Relaxed point defects in Mg3HgTe4 (P-43m)

Each is one defect in a periodic cell, named by the atoms that it adds and removes. Nearby atoms may have rearranged, and its site needn't be the most stable one. Unless it was free, the lattice is the bulk crystal's, which may come from another functional.

One Mg vacancy (Hg8Mg23Te32), relaxed in r2SCAN+rVV10:
63
Lattice="12.9179 0 0 0 12.9179 0 12.9179 12.9179 12.9179" pbc="T T T"
Hg 6.409 0.016 0.016
Mg 9.691 9.697 0.007
Mg 9.703 3.32 0.065
Hg 12.655 6.356 0.103
Mg 3.233 9.647 0.054
Mg 3.251 3.343 0.169
Te 8.138 1.599 1.599
Te 5.051 4.87 1.589
Te 1.637 7.996 1.597
Te 8.101 8.16 1.667
Te 11.29 11.238 1.738
Te 4.724 11.354 1.673
Te 11.335 4.662 1.797
Te 14.564 2.235 2.235
Mg 3.251 6.29 3.116
Mg 9.703 6.393 3.139
Mg 6.583 3.229 3.229
Mg 6.356 9.688 3.229
Mg 13.114 9.688 3.229
Mg 9.703 12.983 3.32
Mg 16.168 13.087 3.343
Te 14.564 4.224 4.224
Te 11.29 8.139 4.721
Te 11.335 14.715 4.662
Te 17.642 8.023 4.786
Te 8.101 11.217 4.792
Te 8.138 4.86 4.86
Te 14.555 11.381 4.862
Te 5.051 14.507 4.87
Mg 16.168 16.034 6.29
Hg 19.327 6.443 6.443
Mg 16.151 9.73 6.405
Hg 12.655 13.021 6.356
Mg 9.703 16.057 6.393
Mg 9.691 9.68 6.452
Hg 6.589 12.827 6.55
Hg 12.511 6.765 6.765
Te 14.555 14.515 7.996
Te 17.642 17.704 8.023
Te 8.096 8.069 8.069
Te 14.602 8.081 8.081
Te 11.279 11.257 8.12
Te 17.744 11.256 8.121
Te 11.29 17.639 8.139
Te 21.019 14.585 8.16
Mg 16.151 12.972 9.647
Mg 12.966 9.688 9.688
Mg 19.421 9.688 9.688
Mg 22.609 12.925 9.697
Mg 13.114 16.147 9.688
Mg 19.274 16.147 9.688
Mg 16.151 19.323 9.73
Mg 9.691 19.37 9.68
Te 11.29 14.656 11.238
Te 21.019 17.71 11.217
Te 14.602 11.296 11.296
Te 21.014 11.308 11.308
Te 11.279 21.038 11.257
Te 17.744 21.039 11.256
Te 17.642 14.591 11.354
Te 14.555 17.78 11.381
Hg 25.429 12.612 12.612
Hg 19.507 19.468 12.827

One Te vacancy (Hg8Mg24Te31), relaxed in r2SCAN+rVV10:
63
Lattice="12.9179 0 0 0 12.9179 0 12.9179 12.9179 12.9179" pbc="T T T"
Mg 9.795 9.795 0.061
Hg 0.939 0.939 0.939
Te 11.469 11.469 1.513
Te 8.129 1.642 1.642
Te 4.761 4.761 1.594
Te 11.271 4.803 1.565
Te 1.642 8.129 1.642
Te 8.11 8.11 1.605
Te 4.803 11.271 1.565
Mg 12.812 9.729 3.15
Mg 9.729 12.812 3.15
Mg 6.427 3.191 3.191
Mg 12.779 3.238 3.238
Mg 3.191 6.427 3.191
Mg 9.666 6.424 3.201
Mg 6.424 9.666 3.201
Mg 3.238 12.779 3.238
Te 8.058 4.791 4.791
Te 14.512 4.761 4.761
Te 4.791 8.058 4.791
Te 11.258 8.077 4.787
Te 8.077 11.258 4.787
Te 14.483 11.271 4.803
Te 4.761 14.512 4.761
Te 11.271 14.483 4.803
Mg 9.684 9.684 6.444
Mg 16.119 9.666 6.424
Mg 9.666 16.119 6.424
Mg 16.109 16.109 6.427
Hg 6.457 6.457 6.457
Hg 12.883 6.468 6.468
Hg 6.468 12.883 6.468
Hg 12.916 12.916 6.552
Te 8.09 8.09 8.09
Te 14.522 8.11 8.11
Te 11.261 11.261 8.124
Te 17.705 11.258 8.077
Te 8.11 14.522 8.11
Te 14.56 14.56 8.129
Te 11.258 17.705 8.077
Te 17.709 17.709 8.058
Mg 19.362 9.684 9.684
Mg 16.068 12.812 9.729
Mg 12.812 16.068 9.729
Mg 19.342 16.119 9.666
Mg 16.119 19.342 9.666
Mg 9.684 19.362 9.684
Mg 12.979 9.795 9.795
Mg 9.795 12.979 9.795
Te 21.042 11.261 11.261
Te 17.721 14.483 11.271
Te 14.483 17.721 11.271
Te 20.995 17.705 11.258
Te 11.261 21.042 11.261
Te 17.705 20.995 11.258
Te 14.431 11.469 11.469
Te 11.469 14.431 11.469
Mg 22.647 16.068 12.812
Mg 16.156 16.156 12.779
Mg 16.068 22.647 12.812
Hg 19.47 12.916 12.916
Hg 19.386 19.386 12.883
Hg 12.916 19.47 12.916
